Relaxed surfaces of MnCrFeO4 (Imma)

Miller indices refer to the conventional cell with roughly a = 6.0 Å, b = 6.0 Å, c = 8.5 Å. A slab's termination, or an adsorbate's site, needn't be the most stable one. Unless it was free, the lattice is the bulk crystal's, which may come from another functional.

A (110) slab (8 Cr, 8 Fe, 8 Mn and 32 O atoms, net moment 24 μB), relaxed in r2SCAN+U with the first 26 atoms held:
56
Lattice="6.0053 0 0 -0.0296 12.0105 0 0 0 22.7832" pbc="T T F"
O 1.475 1.354 8.794
O 1.459 4.661 8.771
O 1.46 7.359 8.794
O 1.444 10.666 8.771
Fe 2.995 0.008 8.893
Cr 5.997 0.008 8.893
Fe 2.98 6.013 8.893
Cr 5.982 6.013 8.893
O 4.516 1.36 9.016
O 4.499 4.667 8.993
O 4.501 7.365 9.016
O 4.485 10.673 8.993
Mn 1.469 2.998 9.956
Mn 1.454 9.003 9.956
O 3.146 0.027 10.92
O 5.844 0.035 10.897
O 3.131 6.032 10.92
O 5.829 6.041 10.897
Cr 4.488 1.513 11.019
Fe 4.481 4.516 11.019
Cr 4.473 7.519 11.019
Fe 4.466 10.521 11.019
O 3.132 2.992 11.142
O 5.83 3 11.118
O 3.118 8.997 11.142
O 5.816 9.005 11.118
O 0.071 3.006 6.566
O 2.874 3.016 6.601
O 0.225 9.025 6.68
O 2.741 9.034 6.731
O 2.819 0.111 6.83
O 2.791 5.873 6.845
O 0.129 0.089 6.884
Mn 4.476 1.495 6.859
Fe 1.469 1.604 6.884
Cr 1.463 4.427 6.874
Mn 4.466 4.478 6.858
O 0.112 5.858 6.898
Fe 1.482 7.578 6.857
Cr 1.476 10.493 6.858
Mn 4.503 9.046 7.684
Mn 1.325 5.992 12.15
Mn 1.49 11.986 12.245
O 4.486 1.786 12.991
Cr 2.955 2.974 13.041
O 4.444 10.291 13.047
Fe 0.063 2.954 13.065
O 4.417 4.411 13.105
O 4.601 7.667 13.055
Cr 3.003 8.992 13.064
Fe 5.957 9.13 13.065
O 1.511 1.715 13.211
O 1.493 10.156 13.2
O 1.524 4.322 13.265
O 1.956 7.406 13.472
Mn 3.534 6.061 13.717

A (110) slab (8 Cr, 8 Fe, 8 Mn and 32 O atoms, net moment 24 μB), relaxed in r2SCAN+U with the first 15 atoms held:
56
Lattice="6.0053 0 0 -0.0296 12.0105 0 0 0 22.7832" pbc="T T F"
O 0.071 3.006 6.566
O 2.874 3.016 6.601
O 0.225 9.025 6.68
O 2.741 9.034 6.731
O 2.819 0.111 6.83
O 2.791 5.873 6.845
O 0.129 0.089 6.884
Mn 4.476 1.495 6.859
Fe 1.469 1.604 6.884
Cr 1.463 4.427 6.874
Mn 4.466 4.478 6.858
O 0.112 5.858 6.898
Fe 1.482 7.578 6.857
Cr 1.476 10.493 6.858
Mn 4.503 9.046 7.684
O 1.493 1.345 8.829
O 1.433 4.664 8.783
O 1.437 7.351 8.814
O 1.467 10.673 8.762
O 4.465 4.718 8.921
Cr 5.95 6.036 8.86
Fe 2.96 6.054 8.899
Cr -0.02 11.997 8.918
Fe 3.016 11.976 8.93
O 4.544 1.293 8.971
O 4.462 7.391 8.972
O 4.511 10.635 9.009
Mn 1.518 2.987 9.92
Mn 1.463 9.021 9.937
O 5.737 6.04 10.82
O 5.907 0.028 10.918
Fe 4.476 4.488 10.906
O 3.165 0.034 10.96
Cr 4.551 1.497 11.006
O 5.876 3.047 11.028
O 3.07 6.021 10.973
Cr 4.435 7.523 10.969
O 3.184 2.987 11.077
O 5.821 8.936 11.059
O 3.129 8.994 11.098
Fe 4.513 10.574 11.125
Mn 1.231 6.049 12.061
Mn 1.546 0.045 12.281
O 4.561 1.785 12.944
Fe 0.096 3.027 12.987
Cr 3.054 3.011 12.992
O 4.569 4.378 13.047
O 4.434 7.6 13.007
Fe 0.082 8.971 13.012
Cr 2.969 9.025 13.009
O 1.498 10.247 13.136
O 4.516 10.187 13.051
O 1.554 1.837 13.179
O 1.763 4.489 13.272
O 1.582 7.629 13.281
Mn 3.436 5.953 13.538

A (110) slab with OH added as an adsorbate (8 Cr, 8 Fe, 1 H, 8 Mn and 33 O atoms, net moment 27 μB), relaxed in r2SCAN+U with the first 15 atoms held:
58
Lattice="6.0053 0 0 -0.0296 12.0105 0 0 0 22.7832" pbc="T T F"
Mn 3.534 6.061 6.566
O 1.956 7.406 6.811
O 1.524 4.322 7.018
O 1.511 1.715 7.072
O 1.493 10.156 7.083
Fe 0.063 2.954 7.219
Cr 2.955 2.974 7.242
O 4.417 4.411 7.178
O 4.601 7.667 7.228
Cr 3.003 8.992 7.219
Fe 5.957 9.13 7.218
O 4.444 10.291 7.236
O 4.486 1.786 7.292
Mn 1.49 11.986 8.039
Mn 1.325 5.992 8.133
O 3.139 8.966 9.137
Cr 4.508 1.51 9.232
O 3.146 2.996 9.16
O 5.821 3.034 9.189
O 5.848 8.981 9.184
Fe 4.474 10.573 9.203
O 3.136 0.018 9.311
O 5.868 0.024 9.329
Fe 4.465 4.513 9.291
O 3.1 6.048 9.287
Cr 4.493 7.526 9.265
O 5.798 6.047 9.391
Mn 1.469 3.008 10.292
Mn 1.483 8.978 10.338
O 4.484 7.4 11.243
O 4.535 1.287 11.277
O 4.471 4.739 11.32
Fe 2.964 6.075 11.339
O 4.497 10.622 11.265
Fe 3.002 11.986 11.325
Cr 5.974 11.993 11.317
O 1.479 1.345 11.369
O 1.434 4.673 11.443
Cr 5.961 6.039 11.372
O 1.456 10.668 11.462
O 1.44 7.37 11.559
Mn 4.508 9 12.552
O 0.148 0.078 13.332
Fe 1.475 1.615 13.29
O 0.124 5.905 13.33
O 2.82 0.105 13.386
Mn 4.489 1.488 13.398
Cr 1.464 4.464 13.351
Mn 4.459 4.498 13.42
O 2.772 5.925 13.353
O 2.679 8.961 13.408
Cr 1.482 10.476 13.363
Fe 1.477 7.528 13.504
O 0.276 8.965 13.519
O 0.074 3.018 13.636
O 2.873 3.031 13.601
O 1.47 7.336 15.273
H 0.654 7.768 15.559

A (110) slab with OH added as an adsorbate (8 Cr, 8 Fe, 1 H, 8 Mn and 33 O atoms, net moment 23 μB), relaxed in r2SCAN+U with the first 15 atoms held:
58
Lattice="6.0053 0 0 -0.0296 12.0105 0 0 0 22.7832" pbc="T T F"
Mn 3.534 6.061 6.566
O 1.956 7.406 6.811
O 1.524 4.322 7.018
O 1.511 1.715 7.072
O 1.493 10.156 7.083
Fe 0.063 2.954 7.219
Cr 2.955 2.974 7.242
O 4.417 4.411 7.178
O 4.601 7.667 7.228
Cr 3.003 8.992 7.219
Fe 5.957 9.13 7.218
O 4.444 10.291 7.236
O 4.486 1.786 7.292
Mn 1.49 11.986 8.039
Mn 1.325 5.992 8.133
O 3.139 8.972 9.138
Cr 4.509 1.515 9.223
O 3.149 2.996 9.155
O 5.82 3.035 9.182
O 5.844 8.989 9.184
Fe 4.473 10.571 9.189
O 3.144 0.02 9.298
O 5.862 0.024 9.315
Fe 4.464 4.522 9.293
O 3.112 6.055 9.283
Cr 4.493 7.536 9.283
O 5.796 6.06 9.399
Mn 1.469 3.004 10.273
Mn 1.477 8.933 10.351
O 1.476 1.343 11.348
O 4.537 1.287 11.268
O 4.465 4.728 11.299
O 4.493 7.428 11.301
O 4.5 10.614 11.274
Fe 3.001 12.007 11.3
Cr 5.975 11.997 11.293
O 1.426 4.642 11.441
Cr 5.965 6.022 11.385
Fe 2.949 6.058 11.354
O 1.463 10.688 11.391
O 1.448 7.305 11.487
Mn 4.501 9.051 12.541
O 0.157 0.057 13.3
Fe 1.474 1.603 13.277
Cr 1.46 4.404 13.344
O 0.098 5.81 13.34
O 0.192 9.084 13.317
O 2.786 9.084 13.283
Cr 1.486 10.507 13.274
O 2.817 0.087 13.356
Mn 4.49 1.463 13.4
Mn 4.454 4.46 13.406
O 2.81 5.814 13.362
O 0.065 2.963 13.634
O 2.877 2.974 13.595
Fe 1.495 7.485 13.608
O 1.469 7.503 15.454
H 0.617 7.624 15.88

A (110) slab with O added as an adsorbate (8 Cr, 8 Fe, 8 Mn and 33 O atoms, net moment 26 μB), relaxed in r2SCAN+U with the first 15 atoms held:
57
Lattice="6.0053 0 0 -0.0296 12.0105 0 0 0 22.7832" pbc="T T F"
Mn 3.534 6.061 6.566
O 1.956 7.406 6.811
O 1.524 4.322 7.018
O 1.511 1.715 7.072
O 1.493 10.156 7.083
Fe 0.063 2.954 7.219
Cr 2.955 2.974 7.242
O 4.417 4.411 7.178
O 4.601 7.667 7.228
Cr 3.003 8.992 7.219
Fe 5.957 9.13 7.218
O 4.444 10.291 7.236
O 4.486 1.786 7.292
Mn 1.49 11.986 8.039
Mn 1.325 5.992 8.133
O 3.141 8.968 9.137
Cr 4.509 1.509 9.232
O 3.147 2.995 9.161
O 5.821 3.033 9.191
O 5.845 8.985 9.182
Fe 4.474 10.569 9.201
O 3.136 0.017 9.313
O 5.868 0.021 9.331
Fe 4.464 4.514 9.302
O 3.106 6.045 9.275
Cr 4.494 7.526 9.261
O 5.798 6.046 9.392
Mn 1.469 3.01 10.293
Mn 1.479 8.971 10.336
O 4.487 7.407 11.239
O 4.537 1.285 11.281
O 4.467 4.754 11.326
Fe 2.946 6.1 11.325
O 4.497 10.618 11.273
Cr -0.029 11.99 11.317
Fe 3.004 11.986 11.322
O 1.479 1.345 11.369
O 1.432 4.672 11.448
Cr 5.973 6.054 11.37
O 1.446 7.363 11.52
O 1.462 10.666 11.467
Mn 4.503 8.989 12.546
O 0.153 0.071 13.332
Fe 1.477 1.613 13.291
O 0.136 5.924 13.333
O 2.781 5.927 13.349
O 2.818 0.102 13.387
Mn 4.489 1.485 13.4
Cr 1.465 4.464 13.351
Mn 4.461 4.502 13.409
Cr 1.476 10.478 13.365
O 2.688 8.944 13.468
O 0.274 8.956 13.513
O 0.073 3.021 13.627
O 2.871 3.034 13.597
Fe 1.482 7.539 13.612
O 1.479 7.342 15.211

A (110) slab with O added as an adsorbate (8 Cr, 8 Fe, 8 Mn and 33 O atoms, net moment 24 μB), relaxed in r2SCAN+U with the first 15 atoms held:
57
Lattice="6.0053 0 0 -0.0296 12.0105 0 0 0 22.7832" pbc="T T F"
Mn 3.534 6.061 6.566
O 1.956 7.406 6.811
O 1.524 4.322 7.018
O 1.511 1.715 7.072
O 1.493 10.156 7.083
Fe 0.063 2.954 7.219
Cr 2.955 2.974 7.242
O 4.417 4.411 7.178
O 4.601 7.667 7.228
Cr 3.003 8.992 7.219
Fe 5.957 9.13 7.218
O 4.444 10.291 7.236
O 4.486 1.786 7.292
Mn 1.49 11.986 8.039
Mn 1.325 5.992 8.133
O 3.137 8.971 9.138
Cr 4.509 1.516 9.224
O 3.149 2.996 9.155
O 5.82 3.035 9.182
O 5.845 8.989 9.185
Fe 4.474 10.57 9.19
O 3.143 0.019 9.298
O 5.862 0.024 9.315
Fe 4.463 4.523 9.294
O 3.113 6.055 9.284
Cr 4.493 7.537 9.284
O 5.797 6.062 9.397
Mn 1.468 3.004 10.275
Mn 1.477 8.935 10.354
O 1.472 1.341 11.347
O 4.535 1.286 11.268
O 4.468 4.729 11.299
O 4.493 7.43 11.301
O 4.5 10.611 11.274
Fe 3 12.006 11.298
Cr 5.971 11.995 11.295
O 1.427 4.642 11.44
Cr 5.966 6.023 11.382
Fe 2.953 6.058 11.356
O 1.459 10.686 11.395
O 1.453 7.306 11.491
Mn 4.502 9.049 12.55
O 0.152 0.057 13.301
Fe 1.467 1.603 13.277
Cr 1.458 4.406 13.345
O 0.095 5.815 13.331
O 0.203 9.072 13.34
O 2.782 9.091 13.28
Cr 1.489 10.51 13.278
O 2.815 0.089 13.355
Mn 4.483 1.463 13.404
Mn 4.459 4.455 13.412
O 2.819 5.804 13.357
O 0.057 2.967 13.629
O 2.868 2.975 13.593
Fe 1.465 7.487 13.607
O 1.619 7.334 15.416

A (110) slab with O added as an adsorbate (8 Cr, 8 Fe, 8 Mn and 33 O atoms, net moment 24 μB), relaxed in r2SCAN+U with the first 15 atoms held:
57
Lattice="6.0053 0 0 -0.0296 12.0105 0 0 0 22.7832" pbc="T T F"
Mn 3.534 6.061 6.566
O 1.956 7.406 6.811
O 1.524 4.322 7.018
O 1.511 1.715 7.072
O 1.493 10.156 7.083
Fe 0.063 2.954 7.219
Cr 2.955 2.974 7.242
O 4.417 4.411 7.178
O 4.601 7.667 7.228
Cr 3.003 8.992 7.219
Fe 5.957 9.13 7.218
O 4.444 10.291 7.236
O 4.486 1.786 7.292
Mn 1.49 11.986 8.039
Mn 1.325 5.992 8.133
O 3.152 8.967 9.124
Cr 4.496 1.512 9.245
O 3.134 2.993 9.17
O 5.825 3.023 9.195
O 5.839 8.995 9.172
Fe 4.445 10.587 9.197
O 3.111 0.039 9.339
O 5.86 0.036 9.344
Fe 4.475 4.503 9.282
O 3.126 6.041 9.261
Cr 4.505 7.53 9.263
O 5.802 6.043 9.382
Mn 1.457 2.966 10.331
Mn 1.489 8.995 10.277
O 4.526 7.413 11.244
O 4.458 10.599 11.231
O 4.509 1.259 11.324
O 4.513 4.742 11.311
Cr -0.005 6.056 11.349
Fe 3.02 6.062 11.298
Cr 5.927 11.936 11.319
O 1.479 4.686 11.428
O 1.503 7.355 11.406
Fe 2.952 11.982 11.379
O 1.379 1.327 11.479
O 1.45 10.628 11.468
Mn 4.604 9.043 12.599
Cr 1.483 4.505 13.333
O 0.174 5.944 13.338
O 5.936 11.552 13.309
O 2.722 0.127 13.402
Mn 4.358 1.632 13.422
Fe 1.458 1.738 13.384
Mn 4.512 4.604 13.442
O 2.857 5.916 13.382
Fe 1.598 7.544 13.378
Cr 1.556 10.395 13.383
O 2.857 8.999 13.534
O 0.077 3.196 13.614
O 0.326 8.934 13.582
O 2.869 3.081 13.658
O 0.004 0.679 14.227

A (110) slab with O added as an adsorbate (8 Cr, 8 Fe, 8 Mn and 33 O atoms, net moment 24 μB), relaxed in r2SCAN+U with the first 15 atoms held:
57
Lattice="6.0053 0 0 -0.0296 12.0105 0 0 0 22.7832" pbc="T T F"
Mn 3.534 6.061 6.566
O 1.956 7.406 6.811
O 1.524 4.322 7.018
O 1.511 1.715 7.072
O 1.493 10.156 7.083
Fe 0.063 2.954 7.219
Cr 2.955 2.974 7.242
O 4.417 4.411 7.178
O 4.601 7.667 7.228
Cr 3.003 8.992 7.219
Fe 5.957 9.13 7.218
O 4.444 10.291 7.236
O 4.486 1.786 7.292
Mn 1.49 11.986 8.039
Mn 1.325 5.992 8.133
O 3.138 8.971 9.139
Cr 4.509 1.516 9.224
O 3.149 2.997 9.155
O 5.82 3.036 9.182
O 5.846 8.987 9.185
Fe 4.473 10.572 9.19
O 3.144 0.021 9.298
O 5.861 0.025 9.315
Fe 4.464 4.522 9.292
O 3.111 6.055 9.285
Cr 4.494 7.536 9.281
O 5.797 6.06 9.398
Mn 1.468 3.003 10.273
Mn 1.478 8.941 10.354
O 4.535 1.289 11.269
O 4.467 4.726 11.302
O 4.491 7.426 11.296
O 4.5 10.613 11.273
Fe 3.001 12.009 11.301
Cr 5.973 11.999 11.295
O 1.474 1.346 11.351
O 1.424 4.642 11.437
Cr 5.964 6.019 11.384
Fe 2.955 6.052 11.352
O 1.463 10.695 11.39
O 1.451 7.31 11.51
Mn 4.5 9.044 12.537
O 0.154 0.057 13.3
Fe 1.471 1.601 13.281
Cr 1.458 4.405 13.343
O 0.103 5.822 13.334
O 0.202 9.065 13.29
O 2.78 9.078 13.26
Cr 1.487 10.503 13.274
O 2.816 0.088 13.356
Mn 4.487 1.466 13.402
Mn 4.455 4.468 13.421
O 2.802 5.819 13.351
O 0.062 2.968 13.634
O 2.872 2.98 13.596
Fe 1.471 7.482 13.552
O 1.486 7.552 15.171

A (110) slab with O2H added as an adsorbate (8 Cr, 8 Fe, 1 H, 8 Mn and 34 O atoms, net moment 27 μB), relaxed in r2SCAN+U with the first 15 atoms held:
59
Lattice="6.0053 0 0 -0.0296 12.0105 0 0 0 22.7832" pbc="T T F"
Mn 3.534 6.061 6.566
O 1.956 7.406 6.811
O 1.524 4.322 7.018
O 1.511 1.715 7.072
O 1.493 10.156 7.083
Fe 0.063 2.954 7.219
Cr 2.955 2.974 7.242
O 4.417 4.411 7.178
O 4.601 7.667 7.228
Cr 3.003 8.992 7.219
Fe 5.957 9.13 7.218
O 4.444 10.291 7.236
O 4.486 1.786 7.292
Mn 1.49 11.986 8.039
Mn 1.325 5.992 8.133
O 3.144 8.973 9.142
Cr 4.509 1.52 9.228
O 3.145 2.996 9.154
O 5.821 3.038 9.181
O 5.843 8.988 9.188
Fe 4.474 10.589 9.182
O 3.145 0.033 9.301
O 5.866 0.038 9.323
Fe 4.46 4.513 9.284
O 3.112 6.042 9.274
Cr 4.494 7.526 9.268
O 5.79 6.039 9.391
Mn 1.467 3.006 10.273
Mn 1.479 8.99 10.371
Cr 0.006 0.017 11.314
Fe 3.021 0.025 11.318
O 4.531 1.31 11.277
O 4.456 4.707 11.315
Fe 2.951 6.018 11.348
O 4.484 7.388 11.268
O 4.507 10.644 11.268
O 1.473 1.379 11.384
Cr 5.955 5.996 11.375
O 1.441 7.27 11.423
O 1.472 10.754 11.381
O 1.418 4.631 11.455
Mn 4.501 9.034 12.38
O 2.775 9.035 13.032
O 0.214 9.017 13.07
O 0.155 0.065 13.326
Fe 1.478 1.609 13.317
O 0.099 5.863 13.344
Fe 1.469 7.575 13.345
Cr 1.498 10.464 13.299
O 2.828 0.105 13.38
Mn 4.491 1.491 13.408
Cr 1.447 4.442 13.364
Mn 4.441 4.501 13.439
O 2.757 5.898 13.367
O 2.87 3.019 13.629
O 0.066 2.99 13.667
O 1.503 8.005 15.11
O 1.498 9.489 15.269
H 0.621 9.587 15.666

A (110) slab with O2H added as an adsorbate (8 Cr, 8 Fe, 1 H, 8 Mn and 34 O atoms, net moment 23 μB), relaxed in r2SCAN+U with the first 15 atoms held:
59
Lattice="6.0053 0 0 -0.0296 12.0105 0 0 0 22.7832" pbc="T T F"
Mn 3.534 6.061 6.566
O 1.956 7.406 6.811
O 1.524 4.322 7.018
O 1.511 1.715 7.072
O 1.493 10.156 7.083
Fe 0.063 2.954 7.219
Cr 2.955 2.974 7.242
O 4.417 4.411 7.178
O 4.601 7.667 7.228
Cr 3.003 8.992 7.219
Fe 5.957 9.13 7.218
O 4.444 10.291 7.236
O 4.486 1.786 7.292
Mn 1.49 11.986 8.039
Mn 1.325 5.992 8.133
O 3.14 8.972 9.138
Cr 4.509 1.515 9.224
O 3.149 2.997 9.156
O 5.82 3.035 9.183
O 5.844 8.989 9.183
Fe 4.474 10.572 9.191
O 3.142 0.02 9.301
O 5.863 0.025 9.317
Fe 4.465 4.521 9.295
O 3.113 6.053 9.282
Cr 4.494 7.535 9.283
O 5.797 6.059 9.4
Mn 1.468 3.004 10.274
Mn 1.479 8.947 10.341
O 4.535 1.288 11.268
O 4.47 4.731 11.305
Fe 2.955 6.059 11.349
O 4.493 7.429 11.298
O 4.501 10.614 11.275
Fe 3.002 12.004 11.304
Cr 5.973 11.997 11.298
O 1.475 1.344 11.351
O 1.425 4.646 11.438
Cr 5.967 6.027 11.383
O 1.462 10.688 11.4
O 1.455 7.314 11.472
Mn 4.501 9.05 12.559
O 0.152 0.062 13.305
Fe 1.471 1.604 13.279
Cr 1.459 4.406 13.34
O 0.107 5.826 13.348
O 0.205 9.069 13.344
O 2.782 9.089 13.299
Cr 1.484 10.509 13.285
O 2.816 0.093 13.362
Mn 4.486 1.479 13.394
Mn 4.454 4.481 13.424
O 2.8 5.821 13.359
O 0.063 2.971 13.64
O 2.873 2.983 13.6
Fe 1.482 7.494 13.566
O 1.524 7.665 15.467
O 2.697 7.074 16.033
H 2.731 7.544 16.876

A (110) slab with O2H added as an adsorbate (8 Cr, 8 Fe, 1 H, 8 Mn and 34 O atoms, net moment 27 μB), relaxed in r2SCAN+U with the first 15 atoms held:
59
Lattice="6.0053 0 0 -0.0296 12.0105 0 0 0 22.7832" pbc="T T F"
Mn 3.534 6.061 6.566
O 1.956 7.406 6.811
O 1.524 4.322 7.018
O 1.511 1.715 7.072
O 1.493 10.156 7.083
Fe 0.063 2.954 7.219
Cr 2.955 2.974 7.242
O 4.417 4.411 7.178
O 4.601 7.667 7.228
Cr 3.003 8.992 7.219
Fe 5.957 9.13 7.218
O 4.444 10.291 7.236
O 4.486 1.786 7.292
Mn 1.49 11.986 8.039
Mn 1.325 5.992 8.133
O 3.14 8.967 9.136
Cr 4.509 1.508 9.233
O 3.147 2.995 9.161
O 5.822 3.033 9.19
O 5.844 8.984 9.181
Fe 4.473 10.573 9.202
O 3.135 0.018 9.314
O 5.87 0.021 9.33
Fe 4.466 4.511 9.297
O 3.105 6.044 9.277
Cr 4.493 7.526 9.263
O 5.798 6.047 9.394
Mn 1.469 3.007 10.294
Mn 1.478 8.984 10.329
O 4.483 7.407 11.242
O 4.54 1.285 11.278
O 4.47 4.748 11.328
Fe 2.957 6.086 11.323
O 4.5 10.62 11.267
Cr -0.026 11.99 11.318
Fe 3.007 11.985 11.33
O 1.481 1.343 11.371
O 1.428 4.674 11.443
Cr 5.964 6.05 11.372
O 1.448 7.367 11.52
O 1.47 10.664 11.47
Mn 4.507 9.001 12.555
O 0.148 0.072 13.33
Fe 1.474 1.611 13.292
Cr 1.455 4.46 13.348
O 0.134 5.926 13.343
O 2.758 5.926 13.341
O 2.82 0.11 13.394
Mn 4.488 1.494 13.395
Mn 4.453 4.513 13.428
Cr 1.477 10.467 13.37
Fe 1.492 7.505 13.51
O 0.289 8.945 13.485
O 2.71 8.964 13.508
O 0.065 3.019 13.633
O 2.866 3.039 13.599
O 1.499 7.35 15.308
H 3.159 8.171 15.608
O 2.809 7.286 15.814

A (110) slab with O2H added as an adsorbate (8 Cr, 8 Fe, 1 H, 8 Mn and 34 O atoms, net moment 23 μB), relaxed in r2SCAN+U with the first 15 atoms held:
59
Lattice="6.0053 0 0 -0.0296 12.0105 0 0 0 22.7832" pbc="T T F"
Mn 3.534 6.061 6.566
O 1.956 7.406 6.811
O 1.524 4.322 7.018
O 1.511 1.715 7.072
O 1.493 10.156 7.083
Fe 0.063 2.954 7.219
Cr 2.955 2.974 7.242
O 4.417 4.411 7.178
O 4.601 7.667 7.228
Cr 3.003 8.992 7.219
Fe 5.957 9.13 7.218
O 4.444 10.291 7.236
O 4.486 1.786 7.292
Mn 1.49 11.986 8.039
Mn 1.325 5.992 8.133
O 3.143 8.97 9.141
Cr 4.509 1.518 9.227
O 3.146 2.998 9.155
O 5.822 3.037 9.183
O 5.843 8.987 9.186
Fe 4.473 10.586 9.18
O 3.144 0.033 9.296
O 5.864 0.036 9.319
Fe 4.464 4.513 9.287
O 3.114 6.042 9.278
Cr 4.495 7.529 9.27
O 5.793 6.042 9.398
Mn 1.468 3.006 10.274
Mn 1.478 8.976 10.37
Cr 0.003 0.007 11.305
Fe 3.013 0.012 11.309
O 4.528 1.301 11.274
O 4.463 4.719 11.316
Fe 2.953 6.034 11.34
O 4.489 7.398 11.276
O 4.5 10.641 11.256
O 1.469 1.371 11.375
Cr 5.965 6.011 11.378
O 1.451 7.28 11.425
O 1.467 10.737 11.379
O 1.426 4.636 11.456
Mn 4.491 9.055 12.403
O 0.17 9.041 13.115
O 2.789 9.046 13.09
O 0.151 0.057 13.322
Fe 1.473 1.591 13.308
Cr 1.483 10.466 13.305
O 2.822 0.097 13.372
Mn 4.485 1.463 13.405
Cr 1.455 4.404 13.357
Mn 4.451 4.472 13.423
O 0.113 5.845 13.364
O 2.782 5.848 13.394
Fe 1.482 7.516 13.494
O 2.868 2.995 13.622
O 0.063 2.977 13.659
O 1.504 8.242 15.313
O 1.46 9.707 15.301
H 0.585 9.847 15.69

A (110) slab with OH added as an adsorbate (8 Cr, 8 Fe, 1 H, 8 Mn and 33 O atoms, net moment 23 μB), relaxed in r2SCAN+U with the first 15 atoms held:
58
Lattice="6.0053 0 0 -0.0296 12.0105 0 0 0 22.7832" pbc="T T F"
Mn 3.534 6.061 6.566
O 1.956 7.406 6.811
O 1.524 4.322 7.018
O 1.511 1.715 7.072
O 1.493 10.156 7.083
Fe 0.063 2.954 7.219
Cr 2.955 2.974 7.242
O 4.417 4.411 7.178
O 4.601 7.667 7.228
Cr 3.003 8.992 7.219
Fe 5.957 9.13 7.218
O 4.444 10.291 7.236
O 4.486 1.786 7.292
Mn 1.49 11.986 8.039
Mn 1.325 5.992 8.133
O 3.141 8.972 9.136
Cr 4.509 1.504 9.238
O 3.146 2.995 9.16
O 5.823 3.034 9.19
O 5.846 8.985 9.18
Fe 4.478 10.584 9.195
O 3.133 0.015 9.311
O 5.876 0.022 9.318
Fe 4.466 4.505 9.275
O 3.107 6.046 9.283
Cr 4.492 7.534 9.274
O 5.79 6.045 9.396
Mn 1.469 3.002 10.293
Mn 1.481 9.054 10.328
O 4.51 10.623 11.247
O 4.539 1.276 11.266
O 4.471 4.737 11.316
Fe 2.98 6.061 11.321
O 4.485 7.416 11.269
Cr -0.011 11.984 11.318
Fe 2.992 11.965 11.333
O 1.491 1.347 11.369
O 1.434 4.68 11.44
Cr 5.954 6.039 11.365
O 1.441 7.365 11.421
O 1.46 10.665 11.543
Mn 4.536 9.081 12.577
O 0.143 0.085 13.28
Fe 1.492 1.59 13.299
Cr 1.456 4.428 13.339
O 2.859 0.128 13.378
Mn 4.509 1.473 13.391
Mn 4.449 4.482 13.413
O 0.102 5.87 13.359
O 2.763 5.907 13.391
Fe 1.444 7.541 13.363
O 2.727 9.096 13.433
O 0.076 2.995 13.632
O 2.872 3.033 13.597
O 0.237 9.005 13.593
Cr 1.53 10.494 13.581
O 1.366 10.811 15.336
H 0.594 10.336 15.67

A (110) slab with O added as an adsorbate (8 Cr, 8 Fe, 8 Mn and 33 O atoms, net moment 22 μB), relaxed in r2SCAN+U with the first 15 atoms held:
57
Lattice="6.0053 0 0 -0.0296 12.0105 0 0 0 22.7832" pbc="T T F"
Mn 3.534 6.061 6.566
O 1.956 7.406 6.811
O 1.524 4.322 7.018
O 1.511 1.715 7.072
O 1.493 10.156 7.083
Fe 0.063 2.954 7.219
Cr 2.955 2.974 7.242
O 4.417 4.411 7.178
O 4.601 7.667 7.228
Cr 3.003 8.992 7.219
Fe 5.957 9.13 7.218
O 4.444 10.291 7.236
O 4.486 1.786 7.292
Mn 1.49 11.986 8.039
Mn 1.325 5.992 8.133
O 3.141 8.971 9.134
Cr 4.509 1.504 9.241
O 3.147 2.998 9.161
O 5.823 3.036 9.191
O 5.845 8.984 9.178
Fe 4.478 10.586 9.191
O 3.136 0.021 9.301
O 5.876 0.026 9.322
Fe 4.47 4.506 9.273
O 3.108 6.045 9.282
Cr 4.493 7.537 9.274
O 5.792 6.047 9.4
Mn 1.47 3.007 10.291
Mn 1.479 9.065 10.33
O 4.505 10.622 11.236
O 4.53 1.264 11.277
O 4.476 4.742 11.319
Fe 2.984 6.061 11.314
O 4.483 7.421 11.273
Fe 2.971 11.943 11.319
Cr -0.009 11.971 11.32
O 1.476 1.352 11.365
O 1.434 4.684 11.444
Cr 5.957 6.048 11.369
O 1.447 7.369 11.421
O 1.467 10.672 11.515
Mn 4.493 9.099 12.572
O 0.147 0.059 13.306
Fe 1.481 1.599 13.28
Cr 1.457 4.437 13.341
O 2.832 0.103 13.359
Mn 4.491 1.467 13.378
Mn 4.452 4.484 13.411
O 0.111 5.888 13.364
O 2.768 5.908 13.39
Fe 1.475 7.562 13.351
O 0.25 9.083 13.516
O 2.701 9.1 13.487
O 0.071 2.995 13.624
O 2.869 3.023 13.592
Cr 1.472 10.51 13.714
O 1.453 10.796 15.247

A (110) slab with O2H added as an adsorbate (8 Cr, 8 Fe, 1 H, 8 Mn and 34 O atoms, net moment 23 μB), relaxed in r2SCAN+U with the first 15 atoms held:
59
Lattice="6.0053 0 0 -0.0296 12.0105 0 0 0 22.7832" pbc="T T F"
Mn 3.534 6.061 6.566
O 1.956 7.406 6.811
O 1.524 4.322 7.018
O 1.511 1.715 7.072
O 1.493 10.156 7.083
Fe 0.063 2.954 7.219
Cr 2.955 2.974 7.242
O 4.417 4.411 7.178
O 4.601 7.667 7.228
Cr 3.003 8.992 7.219
Fe 5.957 9.13 7.218
O 4.444 10.291 7.236
O 4.486 1.786 7.292
Mn 1.49 11.986 8.039
Mn 1.325 5.992 8.133
O 3.138 8.971 9.135
Cr 4.51 1.504 9.237
O 3.148 2.995 9.16
O 5.823 3.033 9.188
O 5.845 8.987 9.181
Fe 4.475 10.582 9.197
O 3.132 0.016 9.308
O 5.875 0.018 9.328
Fe 4.469 4.507 9.277
O 3.11 6.044 9.28
Cr 4.492 7.534 9.275
O 5.793 6.048 9.397
Mn 1.469 3.006 10.289
Mn 1.479 9.047 10.326
O 4.536 1.277 11.268
O 4.479 4.737 11.314
Fe 2.983 6.057 11.322
O 4.485 7.416 11.268
O 4.497 10.621 11.251
Cr -0.023 11.981 11.327
Fe 2.99 11.97 11.327
O 1.474 1.346 11.361
O 1.436 4.679 11.44
Cr 5.96 6.046 11.37
O 1.451 7.364 11.422
O 1.46 10.661 11.543
Mn 4.491 9.074 12.591
O 0.133 0.092 13.317
O 2.838 0.128 13.35
Fe 1.473 1.602 13.283
Cr 1.457 4.433 13.339
Mn 4.487 1.476 13.393
Mn 4.455 4.487 13.411
O 0.113 5.879 13.362
O 2.778 5.891 13.384
Fe 1.487 7.565 13.367
O 2.729 9.041 13.501
O 0.236 9.05 13.509
Cr 1.472 10.504 13.542
O 0.069 3.007 13.637
O 2.865 3.026 13.609
O 1.466 10.853 15.347
O 2.719 10.654 15.959
H 2.614 11.195 16.755
